Relaxed surfaces of TaSn2 (Fddd)

Miller indices refer to the conventional cell with roughly a = 5.6 Å, b = 9.7 Å, c = 19.0 Å. A slab's termination, or an adsorbate's site, needn't be the most stable one. Unless it was free, the lattice is the bulk crystal's, which may come from another functional.

A (001) slab (16 Sn and 8 Ta atoms), relaxed in LDA:
24
Lattice="5.5808 0 0 -2.7904 4.841 0 0 0 33.8559" pbc="T T F"
Sn 0.809 1.207 7.945
Sn -0.584 3.63 9.023
Ta 3.601 1.21 9.72
Ta 2.206 3.63 9.82
Sn 0.809 1.212 10.825
Sn 3.599 2.816 12.154
Sn 0.813 4.446 12.153
Sn 0.81 1.21 13.778
Ta -0.585 3.631 14.498
Ta 3.6 1.211 14.598
Sn 2.205 3.631 15.406
Sn 2.205 0.415 16.928
Sn -0.585 2.006 16.928
Sn 2.205 3.63 18.45
Ta 0.81 1.209 19.258
Ta -0.585 3.63 19.358
Sn 3.6 1.21 20.078
Sn 0.813 2.816 21.703
Sn -1.982 4.445 21.702
Sn 3.6 1.208 23.031
Ta 2.206 3.631 24.036
Ta 0.811 1.21 24.136
Sn -0.584 3.632 24.833
Sn 3.6 1.213 25.911

A (001) slab (16 Sn and 8 Ta atoms), relaxed in LDA with the first 12 atoms held:
24
Lattice="5.5808 0 0 -2.7904 4.841 0 0 0 32.3156" pbc="T T F"
Sn 2.093 3.631 12.189
Ta 0.698 1.21 12.979
Ta -0.698 3.631 13.057
Sn 3.488 1.21 13.847
Sn 0.698 2.846 15.388
Sn -2.093 4.415 15.388
Sn 3.488 1.21 16.928
Ta 2.093 3.631 17.718
Ta 0.698 1.21 17.796
Sn -0.698 3.631 18.586
Sn 4.883 0.426 20.127
Sn 2.093 1.995 20.127
Sn 0.698 1.21 7.502
Ta -0.698 3.631 8.29
Ta 3.488 1.21 8.369
Sn 2.093 3.631 8.372
Sn 2.124 0.41 10.655
Sn -0.728 2.01 10.655
Sn -0.698 3.631 21.721
Ta 3.488 1.21 22.471
Ta 2.093 3.631 22.524
Sn 0.698 1.21 23.233
Sn 3.518 2.828 24.952
Sn 0.667 4.433 24.952

A (011) slab (24 Sn and 12 Ta atoms), relaxed in LDA:
36
Lattice="5.5808 0 0 0 10.6427 0 0 0 26.4323" pbc="T T F"
Sn 0.679 4.357 7.528
Sn 2.111 9.678 7.528
Ta 3.443 4.711 7.937
Ta 4.928 10.033 7.937
Sn 3.621 1.906 8.058
Sn 4.75 7.228 8.058
Sn 0.753 1.171 9.512
Sn 2.037 6.493 9.512
Ta 2.168 3.559 9.979
Ta 0.623 8.88 9.979
Sn 4.92 4.272 10.393
Sn 3.452 9.594 10.393
Sn 3.49 1.679 11.769
Sn 4.882 7.001 11.769
Ta 0.708 2.427 12.157
Ta 2.082 7.748 12.157
Sn 2.128 4.854 12.527
Sn 0.662 10.175 12.527
Sn 4.919 4.137 13.905
Sn 3.453 9.458 13.905
Ta 4.873 1.242 14.276
Ta 3.498 6.564 14.276
Sn 2.091 1.99 14.664
Sn 0.699 7.311 14.664
Sn 2.129 4.718 16.039
Sn 0.661 10.04 16.039
Ta 3.413 0.11 16.454
Ta 4.958 5.432 16.454
Sn 4.828 2.498 16.92
Sn 3.543 7.82 16.92
Sn 1.96 1.763 18.374
Sn 0.831 7.084 18.374
Ta 0.652 4.279 18.496
Ta 2.138 9.601 18.496
Sn 3.47 4.634 18.904
Sn 4.902 9.955 18.904

A (111) slab (24 Sn and 12 Ta atoms), relaxed in LDA with the first 12 atoms held:
36
Lattice="5.5876 0 0 -1.3935 9.7814 0 0 0 28.195" pbc="T T F"
Sn 4.184 7.185 12.135
Sn 1.39 8.792 12.545
Sn 2.784 1.996 13.306
Sn 1.407 5.297 13.305
Ta -0.01 2.761 13.502
Sn 0.007 0.108 14.476
Ta -0.01 7.429 14.692
Ta 2.784 7.353 14.673
Sn 4.16 4.893 14.889
Ta 4.177 2.24 15.864
Sn 1.383 3.005 16.059
Sn 1.366 9.485 16.06
Sn 1.409 8.416 7.474
Sn 5.554 0.229 7.903
Sn -0.002 3.437 8.475
Sn 4.055 6.464 8.678
Ta 2.751 3.947 8.86
Sn 2.742 1.274 9.558
Ta -0.046 8.532 10.011
Sn 1.335 6.098 10.13
Ta 2.75 8.648 10.062
Ta 1.439 3.45 11.144
Sn -0.038 0.929 11.33
Sn 4.214 4.131 11.321
Sn 1.431 5.961 16.779
Sn 4.218 7.515 17.179
Sn -0.024 0.918 18.027
Ta 2.736 1.519 18.221
Sn 4.235 3.995 18.163
Ta 0.088 6.115 19.233
Ta 2.872 6.267 19.277
Sn 1.485 8.665 19.362
Sn 1.515 3.765 19.969
Ta 1.422 1.075 20.49
Sn 4.34 8.279 20.637
Sn 4.19 1.436 20.866

A (010) slab (24 Sn and 12 Ta atoms), relaxed in LDA:
36
Lattice="5.5808 0 0 -2.7904 9.478 0 0 0 29.423" pbc="T T F"
Sn 3.595 4.892 7.33
Ta 0.823 4.693 7.599
Sn 1.65 2.213 8.278
Sn 0.577 7.155 8.889
Sn 4.852 0.556 9.814
Sn -0.714 4.023 9.881
Ta 2.039 4.838 9.889
Ta -0.7 9.456 9.87
Sn 3.469 7.141 10.597
Sn 2.103 2.396 11.498
Ta 0.786 0.039 12.288
Ta 3.53 4.693 12.297
Sn 0.739 5.627 12.341
Sn 0.761 8.662 12.298
Sn -0.651 2.355 13.06
Sn -2.034 7.113 13.912
Sn 2.14 0.835 14.719
Sn 2.14 3.904 14.705
Ta -0.651 4.779 14.701
Ta 2.14 9.438 14.722
Sn 0.756 7.104 15.51
Sn -0.652 2.384 16.363
Ta 3.529 0.046 17.126
Ta 0.785 4.7 17.136
Sn 3.55 5.557 17.125
Sn -2.051 8.591 17.082
Sn 2.103 2.344 17.926
Sn 0.677 7.077 18.827
Sn 4.867 0.714 19.542
Ta -0.751 9.38 19.535
Sn -0.732 4.182 19.607
Ta 2.088 4.762 19.554
Sn 3.369 7.062 20.532
Sn 1.651 2.524 21.144
Ta 0.824 0.045 21.825
Sn 0.805 9.322 22.094
